Relaxed point defects in SnSiGe2 (I-42d)

Each is one defect in a periodic cell, named by the atoms that it adds and removes. Nearby atoms may have rearranged, and its site needn't be the most stable one. Unless it was free, the lattice is the bulk crystal's, which may come from another functional.

One Ge vacancy (Ge23Si12Sn12, charge -4), loosely relaxed in r2SCAN+rVV10:
47
Lattice="2.9088 -8.7263 -5.7673 2.9088 8.7263 -5.7673 8.7263 -2.9088 5.7673" pbc="T T T"
Sn 5.77 -2.889 -8.639
Ge 7.34 -1.243 -7.27
Ge 4.474 1.311 -7.336
Ge 4.402 -4.611 -7.158
Sn 8.684 -2.96 -5.767
Si 5.823 -0.026 -5.829
Sn 2.976 2.881 -5.819
Si 5.5 -6.11 -5.545
Sn 3.373 -8.368 -5.362
Ge 6.954 -4.466 -4.384
Ge 12.987 -4.259 -4.426
Ge 10.384 -1.47 -4.362
Ge 7.06 1.458 -4.353
Ge 4.542 -1.449 -4.339
Ge 4.548 4.385 -4.318
Sn 3.204 -6.023 -3.282
Si 5.542 -8.497 -3.137
Sn 8.653 -5.834 -2.872
Si 5.802 -2.942 -2.898
Si 11.663 -2.92 -2.91
Sn 8.725 -0.001 -2.913
Si 5.79 2.889 -2.881
Sn 2.904 -0.01 -2.847
Ge 7.182 -7.593 -1.511
Ge 4.308 -4.265 -1.518
Ge 10.181 -4.182 -1.46
Ge 7.262 -1.657 -1.453
Ge 7.288 4.161 -1.46
Ge 10.187 1.646 -1.44
Ge 4.281 1.707 -1.37
Ge 10.313 -10.042 -1.321
Ge 1.391 -1.572 -1.316
Si 8.751 -8.7 -0.035
Sn 11.605 -5.857 0.004
Sn 5.849 -5.833 -0.049
Si 2.935 -2.928 -0.037
Si 8.734 -2.909 -0.009
Sn 5.776 -0.006 -0.012
Si 8.749 2.926 0.013
Ge 10.002 -1.433 1.437
Ge 7.443 1.467 1.439
Ge 9.979 -7.301 1.533
Ge 7.429 -4.329 1.458
Ge 4.079 -1.403 1.485
Si 8.729 -5.758 2.908
Sn 5.819 -2.817 2.929
Si 8.714 0.023 2.892

One Ge vacancy (Ge23Si12Sn12, charge +2), relaxed in r2SCAN+rVV10:
47
Lattice="2.9088 -8.7263 -5.7673 2.9088 8.7263 -5.7673 8.7263 -2.9088 5.7673" pbc="T T T"
Sn 5.761 2.782 -8.781
Sn 5.85 -2.909 -8.657
Si 8.624 -0.119 -8.686
Ge 4.289 -4.549 -7.302
Ge 7.231 -1.3 -7.161
Ge 4.326 1.252 -7.209
Si 5.631 -5.952 -5.882
Si 5.766 -0.013 -5.754
Si 11.59 0 -5.782
Sn 2.917 2.944 -5.761
Sn 8.708 2.887 -5.771
Si 5.835 5.792 -5.758
Sn 8.679 -3.013 -5.73
Sn 3.571 -8.102 -5.251
Ge 6.917 -4.511 -4.356
Ge 13.08 -4.208 -4.362
Ge 4.507 -1.518 -4.359
Ge 10.326 -1.462 -4.342
Ge 7.062 1.428 -4.327
Ge 4.581 4.345 -4.31
Sn 8.694 -5.85 -2.937
Si 5.779 -2.952 -2.914
Si 11.637 -2.901 -2.917
Sn 2.886 -0.027 -2.933
Sn 8.705 -0.005 -2.882
Si 5.829 2.891 -2.874
Ge 7.193 -7.489 -1.548
Ge 4.315 -4.263 -1.533
Ge 10.15 -4.189 -1.519
Ge 7.236 -1.67 -1.474
Ge 4.319 1.611 -1.501
Ge 10.186 1.643 -1.461
Ge 7.283 4.174 -1.448
Ge 10.308 -9.997 -1.309
Ge 1.479 -1.503 -1.278
Sn 11.583 -5.834 -0.056
Si 8.713 -2.912 -0.056
Sn 5.815 0.021 -0.041
Si 8.827 2.992 -0.012
Ge 9.934 -7.239 1.431
Ge 7.479 -4.373 1.414
Ge 4.218 -1.471 1.438
Ge 9.98 -1.471 1.397
Ge 7.486 1.506 1.38
Si 8.688 -0.022 2.827
Si 8.748 -5.724 2.989
Sn 5.908 -2.903 2.981

One Ge vacancy (Ge23Si12Sn12, charge -2), loosely relaxed in r2SCAN+rVV10:
47
Lattice="2.9088 -8.7263 -5.7673 2.9088 8.7263 -5.7673 8.7263 -2.9088 5.7673" pbc="T T T"
Sn 5.76 -2.871 -8.682
Si 8.511 0.206 -8.655
Ge 4.427 1.283 -7.29
Ge 4.409 -4.582 -7.212
Ge 7.267 -1.266 -7.217
Sn 8.707 -2.94 -5.751
Si 5.776 -0.029 -5.772
Sn 2.956 2.914 -5.805
Si 5.56 -6.059 -5.616
Sn 3.222 -8.405 -5.456
Ge 12.943 -4.267 -4.454
Ge 6.977 -4.438 -4.412
Ge 10.385 -1.465 -4.351
Ge 4.53 -1.476 -4.311
Ge 7.06 1.447 -4.342
Ge 4.552 4.403 -4.331
Sn 3.294 -6.204 -3.124
Sn 8.675 -5.807 -2.903
Si 5.807 -2.957 -2.892
Si 11.656 -2.942 -2.902
Sn 2.895 -0.005 -2.86
Sn 8.718 -0.008 -2.901
Si 5.792 2.905 -2.901
Ge 4.314 -4.251 -1.507
Ge 10.17 -4.184 -1.462
Ge 10.182 1.647 -1.458
Ge 7.267 4.192 -1.483
Ge 10.254 -10.022 -1.405
Ge 7.246 -7.479 -1.439
Ge 7.246 -1.658 -1.449
Ge 1.385 -1.562 -1.356
Ge 4.291 1.713 -1.423
Si 8.775 -8.727 -0.003
Sn 11.636 -5.857 -0.015
Sn 5.825 -5.794 0.005
Si 2.901 -2.901 -0.047
Si 8.728 -2.907 -0.009
Sn 5.766 0.023 -0.023
Si 8.726 2.932 -0.011
Ge 10.003 -1.436 1.426
Ge 4.045 -1.339 1.442
Ge 7.438 1.473 1.417
Ge 10.113 -7.378 1.502
Ge 7.485 -4.369 1.45
Si 8.79 -5.83 2.913
Sn 5.815 -2.835 2.895
Si 8.715 0.027 2.873

One Ge vacancy (Ge23Si12Sn12, charge -3, atomic moments summing to 0.6 μB), loosely relaxed in r2SCAN+rVV10:
47
Lattice="2.9088 -8.7263 -5.7673 2.9088 8.7263 -5.7673 8.7263 -2.9088 5.7673" pbc="T T T"
Sn 5.763 -2.895 -8.653
Ge 7.299 -1.247 -7.263
Ge 4.444 1.31 -7.313
Ge 4.402 -4.608 -7.166
Sn 8.686 -2.948 -5.769
Si 5.803 -0.02 -5.809
Sn 2.958 2.897 -5.808
Si 5.522 -6.112 -5.554
Sn 3.353 -8.388 -5.381
Ge 6.959 -4.454 -4.404
Ge 12.98 -4.257 -4.436
Ge 10.376 -1.469 -4.362
Ge 4.542 -1.457 -4.331
Ge 7.06 1.452 -4.347
Ge 4.548 4.388 -4.324
Sn 3.226 -6.067 -3.2
Si 5.562 -8.523 -3.069
Sn 8.672 -5.811 -2.895
Si 5.808 -2.945 -2.896
Si 11.663 -2.926 -2.909
Sn 2.902 -0.013 -2.854
Sn 8.722 -0.002 -2.908
Si 5.787 2.892 -2.887
Ge 7.2 -7.53 -1.511
Ge 4.312 -4.244 -1.508
Ge 10.179 -4.178 -1.463
Ge 7.265 -1.66 -1.455
Ge 7.273 4.169 -1.465
Ge 10.18 1.648 -1.446
Ge 4.281 1.706 -1.391
Ge 10.29 -10.037 -1.339
Ge 1.39 -1.573 -1.336
Si 8.744 -8.708 -0.026
Sn 11.619 -5.852 -0.002
Sn 5.831 -5.816 -0.029
Si 2.92 -2.916 -0.037
Si 8.734 -2.908 -0.005
Sn 5.785 0.005 -0.024
Si 8.744 2.932 0.012
Ge 7.455 -4.355 1.45
Ge 10.004 -1.438 1.437
Ge 7.447 1.467 1.433
Ge 10.022 -7.322 1.51
Ge 4.087 -1.385 1.459
Si 8.75 -5.79 2.913
Sn 5.825 -2.838 2.925
Si 8.717 0.014 2.895

One Ge vacancy (Ge23Si12Sn12, charge +1, atomic moments summing to 0.5 μB), relaxed in r2SCAN+rVV10:
47
Lattice="2.9088 -8.7263 -5.7673 2.9088 8.7263 -5.7673 8.7263 -2.9088 5.7673" pbc="T T T"
Sn 5.744 2.758 -8.782
Sn 5.802 -2.88 -8.694
Si 8.598 -0.118 -8.705
Ge 4.338 -4.548 -7.307
Ge 7.222 -1.316 -7.178
Ge 4.311 1.236 -7.207
Si 5.623 -5.997 -5.866
Si 5.766 -0.024 -5.756
Si 11.581 0 -5.776
Sn 2.918 2.943 -5.765
Sn 8.707 2.88 -5.772
Si 5.838 5.79 -5.765
Sn 8.668 -3.012 -5.738
Sn 3.65 -8.032 -5.224
Ge 6.922 -4.52 -4.376
Ge 13.08 -4.158 -4.433
Ge 4.511 -1.524 -4.354
Ge 10.319 -1.477 -4.34
Ge 7.058 1.431 -4.331
Ge 4.569 4.366 -4.311
Sn 8.687 -5.855 -2.933
Si 5.782 -2.97 -2.917
Si 11.628 -2.934 -2.92
Sn 2.9 -0.015 -2.929
Sn 8.704 -0.007 -2.881
Si 5.831 2.903 -2.885
Ge 7.185 -7.5 -1.556
Ge 4.309 -4.272 -1.54
Ge 10.147 -4.203 -1.506
Ge 7.239 -1.683 -1.471
Ge 4.34 1.633 -1.503
Ge 10.178 1.653 -1.454
Ge 7.286 4.175 -1.447
Ge 10.324 -9.987 -1.292
Ge 1.485 -1.479 -1.271
Sn 11.598 -5.855 -0.057
Si 8.719 -2.92 -0.043
Sn 5.815 0.014 -0.04
Si 8.815 2.989 0.012
Ge 9.931 -7.238 1.438
Ge 7.475 -4.37 1.421
Ge 4.215 -1.476 1.443
Ge 9.98 -1.459 1.403
Ge 7.477 1.494 1.389
Si 8.693 -0.01 2.846
Si 8.748 -5.716 2.999
Sn 5.915 -2.894 2.996

One Ge vacancy (Ge23Si12Sn12, charge -1, atomic moments summing to 0.5 μB), loosely relaxed in r2SCAN+rVV10:
47
Lattice="2.9088 -8.7263 -5.7673 2.9088 8.7263 -5.7673 8.7263 -2.9088 5.7673" pbc="T T T"
Sn 5.769 -2.908 -8.65
Ge 7.264 -1.243 -7.259
Ge 4.445 1.306 -7.328
Ge 4.404 -4.599 -7.156
Sn 8.722 -2.917 -5.787
Si 5.784 -0.006 -5.793
Sn 2.96 2.911 -5.817
Sn 8.704 2.907 -5.78
Si 5.568 -6.015 -5.489
Sn 3.219 -8.463 -5.375
Ge 7.014 -4.379 -4.404
Ge 12.933 -4.3 -4.416
Ge 10.375 -1.446 -4.371
Ge 4.536 -1.455 -4.32
Ge 7.037 1.451 -4.325
Ge 4.548 4.374 -4.321
Sn 3.21 -6.09 -3.237
Si 5.63 -8.607 -3.02
Sn 8.695 -5.785 -2.901
Si 5.825 -2.917 -2.892
Si 11.653 -2.917 -2.912
Sn 8.717 0.002 -2.911
Si 5.762 2.891 -2.853
Sn 2.901 0.005 -2.846
Si 11.664 2.923 -2.837
Ge 4.326 -4.257 -1.557
Ge 7.203 -7.475 -1.528
Ge 10.177 -4.157 -1.47
Ge 10.173 1.639 -1.455
Ge 7.268 4.165 -1.463
Ge 10.268 -10.036 -1.371
Ge 7.271 -1.644 -1.45
Ge 1.409 -1.57 -1.346
Ge 4.258 1.697 -1.348
Si 8.74 -8.707 -0.039
Sn 11.627 -5.823 -0.013
Si 2.903 -2.94 -0.042
Si 8.733 -2.901 -0.003
Sn 5.797 0.01 -0.008
Si 8.73 2.908 0.016
Ge 7.475 -4.381 1.419
Ge 4.118 -1.425 1.421
Ge 10.019 -1.439 1.426
Ge 10.04 -7.311 1.456
Ge 7.447 1.456 1.454
Sn 5.842 -2.888 2.921
Si 8.74 0 2.906

One Si vacancy (Ge24Si11Sn12, charge -4), loosely relaxed in r2SCAN+rVV10:
47
Lattice="2.9088 -8.7263 -5.7673 2.9088 8.7263 -5.7673 8.7263 -2.9088 5.7673" pbc="T T T"
Sn 5.838 -0.011 -11.514
Sn 5.898 -2.813 -8.562
Si 8.682 -0.077 -8.608
Sn 5.744 2.823 -8.544
Ge 4.365 -4.513 -7.191
Ge 7.052 -0.966 -6.967
Ge 4.581 0.982 -6.939
Sn 8.658 -2.836 -5.873
Sn 2.97 2.858 -5.856
Si 5.81 -5.829 -5.766
Si 11.62 -0.002 -5.765
Si 5.834 5.787 -5.779
Sn 8.633 2.809 -5.67
Sn 3.006 -2.835 -5.646
Ge 4.864 -1.19 -4.556
Ge 6.73 1.159 -4.608
Ge 4.559 -7.269 -4.277
Ge 12.884 -4.354 -4.272
Ge 7.075 -4.332 -4.335
Ge 10.341 -1.48 -4.332
Ge 4.525 4.366 -4.306
Sn 2.99 -0.06 -2.979
Sn 8.63 0.073 -3.017
Si 5.867 2.834 -2.978
Sn 8.713 -5.796 -2.868
Si 5.751 -2.861 -2.942
Si 11.632 2.902 -2.882
Sn 8.726 5.799 -2.891
Si 11.693 -2.812 -2.835
Ge 7.294 -1.663 -1.495
Ge 1.488 -1.637 -1.459
Ge 10.147 1.62 -1.46
Ge 4.355 1.654 -1.476
Ge 7.224 4.15 -1.451
Ge 10.189 -9.991 -1.434
Ge 7.245 -7.468 -1.44
Ge 4.396 -4.209 -1.448
Ge 10.236 -4.174 -1.432
Si 8.743 -2.903 -0.019
Sn 5.837 -0.007 -0.045
Si 8.732 2.933 -0.009
Ge 7.463 -4.386 1.41
Ge 4.177 -1.441 1.431
Ge 10.017 -1.438 1.44
Ge 7.457 1.466 1.44
Ge 10.013 -7.286 1.46
Si 8.741 0.013 2.881

One Si vacancy (Ge24Si11Sn12, charge -2), loosely relaxed in r2SCAN+rVV10:
47
Lattice="2.9088 -8.7263 -5.7673 2.9088 8.7263 -5.7673 8.7263 -2.9088 5.7673" pbc="T T T"
Sn 5.845 -2.858 -8.612
Si 8.678 -0.022 -8.622
Sn 5.785 2.842 -8.568
Ge 4.343 -4.504 -7.191
Ge 7.011 -0.979 -7.1
Ge 4.626 0.953 -7.055
Sn 2.927 -8.722 -5.752
Si 5.82 -5.806 -5.796
Sn 8.638 -2.802 -5.815
Sn 3.012 2.8 -5.787
Si 5.826 5.789 -5.769
Sn 8.637 2.821 -5.662
Sn 2.998 -2.835 -5.619
Ge 4.85 -1.147 -4.586
Ge 6.769 1.182 -4.58
Ge 4.572 -7.238 -4.323
Ge 12.885 -4.375 -4.329
Ge 7.062 -4.319 -4.343
Ge 10.357 -1.442 -4.318
Ge 4.568 4.343 -4.306
Sn 2.987 -0.078 -2.952
Sn 8.644 0.072 -2.961
Sn 8.714 -5.792 -2.869
Si 5.748 -2.841 -2.935
Si 5.876 2.835 -2.934
Si 11.631 2.901 -2.853
Si 11.684 -2.898 -2.847
Ge 7.279 -1.659 -1.483
Ge 4.359 1.642 -1.475
Ge 7.248 4.173 -1.465
Ge 10.192 -9.985 -1.441
Ge 7.238 -7.437 -1.438
Ge 4.4 -4.191 -1.45
Ge 10.212 -4.188 -1.424
Ge 1.48 -1.636 -1.441
Ge 10.175 1.593 -1.447
Si 8.72 -8.714 0.004
Si 8.736 -2.908 -0.006
Sn 5.806 -0.013 -0.017
Si 8.714 2.9 0.011
Ge 7.462 -4.394 1.41
Ge 7.439 1.448 1.445
Ge 9.995 -7.274 1.464
Ge 4.16 -1.461 1.451
Ge 10.016 -1.466 1.455
Sn 5.83 -2.914 2.879
Si 8.742 0.017 2.887

One Si vacancy (Ge24Si11Sn12, charge -3, atomic moments summing to 0.6 μB), loosely relaxed in r2SCAN+rVV10:
47
Lattice="2.9088 -8.7263 -5.7673 2.9088 8.7263 -5.7673 8.7263 -2.9088 5.7673" pbc="T T T"
Sn 5.871 -2.837 -8.587
Si 8.683 -0.049 -8.615
Sn 5.766 2.834 -8.555
Ge 4.353 -4.508 -7.189
Ge 7.035 -0.976 -7.032
Ge 4.595 0.974 -6.999
Si 5.814 -5.818 -5.78
Sn 8.649 -2.823 -5.838
Si 11.628 0.004 -5.764
Sn 2.988 2.834 -5.816
Si 5.831 5.789 -5.775
Sn 2.929 -8.729 -5.75
Sn 8.636 2.814 -5.667
Sn 3 -2.836 -5.632
Ge 4.852 -1.167 -4.568
Ge 6.749 1.164 -4.6
Ge 4.565 -7.253 -4.297
Ge 12.887 -4.367 -4.303
Ge 7.066 -4.327 -4.336
Ge 10.351 -1.461 -4.324
Ge 4.549 4.356 -4.305
Sn 2.984 -0.066 -2.965
Sn 8.637 0.072 -2.99
Si 5.872 2.832 -2.958
Sn 8.713 -5.794 -2.868
Si 5.749 -2.85 -2.94
Si 11.633 2.902 -2.869
Si 11.687 -2.86 -2.844
Ge 7.286 -1.661 -1.49
Ge 4.355 1.648 -1.476
Ge 10.161 1.607 -1.456
Ge 7.237 4.164 -1.461
Ge 10.193 -9.987 -1.438
Ge 7.244 -7.454 -1.437
Ge 4.4 -4.199 -1.448
Ge 10.223 -4.182 -1.427
Ge 1.484 -1.636 -1.449
Si 8.739 -2.905 -0.014
Sn 5.822 -0.009 -0.032
Si 8.722 2.916 -0.001
Ge 7.463 -4.391 1.408
Ge 4.17 -1.451 1.44
Ge 10.014 -1.451 1.448
Ge 7.447 1.459 1.443
Ge 10.006 -7.282 1.464
Sn 5.827 -2.92 2.875
Si 8.741 0.018 2.884

One Si vacancy (Ge24Si11Sn12, charge -1, atomic moments summing to 0.6 μB), loosely relaxed in r2SCAN+rVV10:
47
Lattice="2.9088 -8.7263 -5.7673 2.9088 8.7263 -5.7673 8.7263 -2.9088 5.7673" pbc="T T T"
Sn 5.824 0.002 -11.515
Sn 5.827 -2.901 -8.653
Si 8.674 -0.022 -8.624
Sn 5.79 2.836 -8.565
Ge 4.341 -4.528 -7.205
Ge 7.043 -1.106 -7.161
Ge 4.577 0.955 -7.077
Si 5.813 -5.808 -5.791
Sn 8.654 -2.812 -5.798
Si 11.628 0.004 -5.766
Sn 3.02 2.812 -5.799
Sn 2.98 -2.856 -5.675
Sn 8.641 2.829 -5.658
Ge 4.741 -1.225 -4.495
Ge 6.78 1.223 -4.523
Ge 4.566 -7.248 -4.319
Ge 12.875 -4.385 -4.327
Ge 7.073 -4.335 -4.343
Ge 10.349 -1.429 -4.312
Ge 4.591 4.339 -4.322
Sn 8.66 0.101 -2.951
Sn 8.703 -5.806 -2.863
Si 5.804 -2.855 -2.923
Si 11.666 -2.899 -2.869
Sn 2.967 -0.008 -2.922
Si 5.903 2.878 -2.918
Si 11.642 2.909 -2.871
Ge 4.391 -4.18 -1.453
Ge 7.298 -1.635 -1.474
Ge 4.384 1.674 -1.464
Ge 10.189 -9.987 -1.44
Ge 7.227 -7.451 -1.422
Ge 10.203 -4.187 -1.439
Ge 1.476 -1.627 -1.449
Ge 10.197 1.607 -1.445
Ge 7.262 4.188 -1.445
Si 2.92 -2.916 -0.014
Si 8.743 -2.905 -0.01
Sn 5.813 -0.003 -0.015
Si 8.719 2.899 0.002
Ge 7.466 -4.374 1.413
Ge 10.017 -1.445 1.442
Ge 7.443 1.456 1.449
Ge 10.002 -7.285 1.467
Ge 4.165 -1.458 1.452
Sn 5.827 -2.909 2.882
Si 8.731 0.01 2.878

One Sn vacancy (Ge24Si12Sn11, charge -4), loosely relaxed in r2SCAN+rVV10:
47
Lattice="2.9088 -8.7263 -5.7673 2.9088 8.7263 -5.7673 8.7263 -2.9088 5.7673" pbc="T T T"
Sn 5.743 -2.827 -8.784
Ge 4.385 -4.536 -7.264
Ge 7.265 -1.276 -7.261
Ge 4.357 1.262 -7.265
Si 5.734 -5.885 -5.763
Sn 8.718 -2.92 -5.787
Si 5.796 -0.018 -5.802
Sn 2.922 2.891 -5.76
Ge 4.261 -7.614 -4.739
Ge 13.189 -4.047 -4.685
Ge 7.046 -4.4 -4.348
Ge 10.386 -1.452 -4.335
Ge 4.511 -1.431 -4.291
Ge 7.074 1.446 -4.344
Ge 4.57 4.381 -4.319
Si 5.738 -8.67 -3.004
Sn 2.982 -5.931 -3.05
Si 11.704 -2.98 -2.997
Sn 8.721 -5.83 -2.88
Si 5.804 -2.926 -2.892
Sn 8.734 0.001 -2.881
Si 5.826 2.905 -2.887
Sn 2.8 -0.079 -2.749
Ge 7.25 -7.522 -1.465
Ge 4.325 -4.224 -1.474
Ge 10.208 -4.155 -1.466
Ge 7.262 -1.652 -1.427
Ge 4.344 1.645 -1.448
Ge 10.192 1.67 -1.435
Ge 7.318 4.166 -1.448
Ge 10.505 -10.195 -1.078
Ge 1.175 -1.396 -1.028
Si 8.783 -8.767 -0.062
Sn 5.858 -5.811 -0.003
Sn 11.628 -5.843 0.001
Si 2.882 -2.877 -0.043
Si 8.739 -2.919 0.009
Sn 5.811 0.012 0.035
Si 8.805 2.984 0.047
Ge 7.518 1.474 1.447
Ge 9.95 -7.278 1.48
Ge 7.487 -4.365 1.508
Ge 4.192 -1.504 1.504
Ge 9.985 -1.452 1.489
Si 8.829 -5.747 2.986
Sn 5.948 -2.814 3.023
Si 8.657 -0.043 2.953

One Sn vacancy (Ge24Si12Sn11, charge -3, atomic moments summing to 0.6 μB), loosely relaxed in r2SCAN+rVV10:
47
Lattice="2.9088 -8.7263 -5.7673 2.9088 8.7263 -5.7673 8.7263 -2.9088 5.7673" pbc="T T T"
Sn 5.741 -2.81 -8.787
Ge 4.406 -4.526 -7.259
Ge 7.271 -1.275 -7.264
Ge 4.363 1.261 -7.266
Sn 2.906 -2.942 -5.759
Sn 8.726 -2.917 -5.782
Si 5.8 -0.019 -5.801
Sn 2.929 2.896 -5.771
Si 5.753 -5.877 -5.746
Ge 4.275 -7.588 -4.731
Ge 13.164 -4.041 -4.692
Ge 7.058 -4.389 -4.343
Ge 10.384 -1.462 -4.32
Ge 4.521 -1.438 -4.299
Ge 7.072 1.446 -4.344
Ge 4.561 4.389 -4.322
Si 5.75 -8.667 -2.979
Sn 2.999 -5.925 -3.026
Si 11.699 -2.99 -2.973
Sn 8.732 -5.825 -2.873
Si 5.804 -2.925 -2.886
Sn 8.728 0 -2.876
Si 5.819 2.904 -2.887
Sn 2.817 -0.083 -2.763
Ge 7.274 -7.516 -1.467
Ge 4.33 -4.219 -1.468
Ge 10.208 -4.159 -1.448
Ge 7.259 -1.654 -1.424
Ge 4.342 1.647 -1.448
Ge 10.189 1.666 -1.44
Ge 7.304 4.155 -1.443
Ge 10.425 -10.154 -1.166
Ge 1.191 -1.417 -1.095
Si 8.774 -8.763 -0.01
Sn 5.854 -5.816 0.001
Si 2.876 -2.878 -0.034
Si 8.733 -2.919 0.014
Sn 5.802 0.002 0.038
Si 8.804 2.969 0.058
Ge 7.498 1.463 1.446
Ge 9.973 -7.284 1.496
Ge 7.479 -4.37 1.499
Ge 4.173 -1.492 1.493
Ge 10.002 -1.458 1.476
Si 8.697 -0.038 2.946
Si 8.811 -5.761 2.97
Sn 5.915 -2.843 3.005

One interstitial Ge atom (Ge25Si12Sn12, charge +2), relaxed in r2SCAN+rVV10:
49
Lattice="2.9088 -8.7263 -5.7673 2.9088 8.7263 -5.7673 8.7263 -2.9088 5.7673" pbc="T T T"
Sn 5.92 -2.783 -8.495
Ge 4.516 1.144 -7.319
Ge 4.317 -4.551 -7.146
Ge 7.429 -1.182 -7.097
Sn 3.053 2.766 -5.899
Si 5.832 -5.828 -5.783
Si 11.614 -0.003 -5.753
Sn 8.777 -2.935 -5.706
Si 5.87 -0.008 -5.736
Ge 4.568 -7.269 -4.34
Ge 7.043 -4.346 -4.327
Ge 12.89 -4.343 -4.329
Ge 4.553 -1.436 -4.324
Ge 10.379 -1.438 -4.28
Ge 7.09 1.491 -4.314
Ge 4.542 4.37 -4.33
Si 5.854 -8.699 -2.913
Sn 2.948 -5.793 -2.923
Sn 8.68 -5.764 -2.85
Si 5.79 -2.9 -2.89
Si 11.626 -2.919 -2.879
Sn 2.923 0.022 -2.882
Sn 8.696 -0.009 -2.877
Si 5.8 2.918 -2.904
Ge 7.252 -1.658 -1.451
Ge 1.472 -1.649 -1.468
Ge 10.208 1.618 -1.479
Ge 4.372 1.666 -1.451
Ge 7.242 4.214 -1.498
Ge 10.123 -10.055 -1.373
Ge 7.279 -7.469 -1.436
Ge 4.366 -4.177 -1.431
Ge 10.179 -4.158 -1.425
Si 8.679 2.934 -0.06
Sn 5.828 -5.818 -0.009
Sn 11.606 -5.787 0.037
Si 2.898 -2.914 -0.022
Si 8.697 -2.912 -0.027
Sn 0.041 -0.026 -0.007
Sn 5.781 -0.031 -0.045
Ge 9.973 -7.287 1.449
Ge 7.462 -4.364 1.433
Ge 4.151 -1.46 1.429
Ge 9.965 -1.479 1.438
Ge 7.338 1.476 1.439
Ge 10.169 1.442 1.454
Sn 5.818 -2.898 2.841
Si 8.743 -5.802 2.858
Si 8.628 -0.042 2.929

One interstitial Ge atom (Ge25Si12Sn12, charge -2), loosely relaxed in r2SCAN+rVV10:
49
Lattice="2.9088 -8.7263 -5.7673 2.9088 8.7263 -5.7673 8.7263 -2.9088 5.7673" pbc="T T T"
Sn 5.783 -0.024 -11.458
Sn 5.836 -2.989 -8.766
Si 8.74 -0.031 -8.617
Ge 4.396 -4.541 -7.195
Ge 7.218 -1.299 -7.233
Ge 4.358 1.296 -7.204
Sn 2.952 -2.881 -5.774
Sn 8.708 -2.924 -5.821
Si 5.773 -0.016 -5.843
Si 5.833 -5.815 -5.741
Sn 8.749 2.914 -5.671
Si 5.864 5.755 -5.706
Sn 3.063 2.777 -5.549
Ge 10.357 -1.471 -4.359
Ge 7.029 1.391 -4.365
Ge 4.588 -7.295 -4.296
Ge 7.092 -4.341 -4.302
Ge 4.56 -1.415 -4.302
Ge 12.822 -4.285 -4.153
Ge 4.779 4.26 -4.182
Sn 2.956 -5.812 -2.863
Si 5.83 -2.887 -2.882
Sn 8.707 -0.064 -2.948
Sn 8.784 5.757 -2.859
Sn 8.696 -5.806 -2.832
Si 11.567 -2.798 -2.824
Sn 2.903 -0.077 -2.753
Si 5.977 2.841 -2.784
Ge 9.422 2.334 -2.372
Ge 10.195 -10.012 -1.408
Ge 7.254 -7.465 -1.385
Ge 4.415 -4.165 -1.409
Ge 10.172 -4.134 -1.411
Ge 7.261 -1.601 -1.438
Ge 4.378 1.654 -1.415
Ge 1.384 -1.771 -1.319
Ge 7.38 4.113 -1.324
Ge 11.058 2.253 -0.264
Si 8.746 -8.737 0.006
Si 8.758 -2.796 -0.035
Sn 5.819 0.017 0.058
Si 8.794 2.865 0.185
Ge 10.06 -7.298 1.419
Ge 7.6 -4.303 1.397
Ge 4.204 -1.487 1.498
Ge 10.02 -1.494 1.54
Ge 7.456 1.449 1.547
Si 8.766 -5.88 2.826
Si 8.745 -0.017 2.934

One interstitial Ge atom (Ge25Si12Sn12, charge -4), loosely relaxed in r2SCAN+rVV10:
49
Lattice="2.9088 -8.7263 -5.7673 2.9088 8.7263 -5.7673 8.7263 -2.9088 5.7673" pbc="T T T"
Sn 5.812 -2.956 -8.628
Ge 4.406 -4.742 -7.264
Ge 7.377 -1.325 -7.216
Ge 4.424 1.206 -7.228
Sn 2.987 -2.995 -5.888
Si 5.834 -0.104 -5.791
Si 11.662 -0.072 -5.793
Sn 2.942 2.856 -5.781
Si 5.802 5.818 -5.763
Si 6.022 -5.829 -5.741
Sn 8.806 -3.077 -5.722
Sn 8.725 2.786 -5.704
Ge 6.234 -3.544 -4.974
Ge 8.334 -5.587 -4.761
Ge 12.977 -4.386 -4.393
Ge 4.681 -7.236 -4.336
Ge 4.523 -1.522 -4.315
Ge 10.411 -1.527 -4.318
Ge 7.044 1.363 -4.295
Ge 4.566 4.349 -4.321
Sn 2.898 0.01 -3.009
Si 5.862 -8.748 -2.916
Sn 2.972 -5.834 -2.901
Si 11.698 -2.98 -2.917
Sn 8.741 -0.072 -2.88
Si 5.841 2.871 -2.903
Si 5.847 -2.967 -2.742
Sn 7.874 -5.067 -2.31
Ge 10.216 -10.015 -1.496
Ge 7.332 -7.518 -1.453
Ge 10.255 -4.283 -1.509
Ge 1.501 -1.64 -1.485
Ge 4.37 1.564 -1.507
Ge 10.257 1.611 -1.5
Ge 7.377 4.135 -1.522
Ge 7.286 -1.66 -1.363
Ge 4.363 -4.214 -1.33
Si 8.845 -2.969 -0.085
Si 8.797 2.828 -0.056
Sn 0.085 0.037 -0.022
Sn 5.944 0.093 0.044
Ge 10.062 -7.305 1.382
Ge 7.551 -4.401 1.366
Ge 9.945 -1.463 1.432
Ge 4.229 -1.43 1.387
Ge 7.461 1.661 1.616
Si 8.801 -5.852 2.823
Sn 5.886 -2.952 2.785
Si 8.699 0.002 2.773
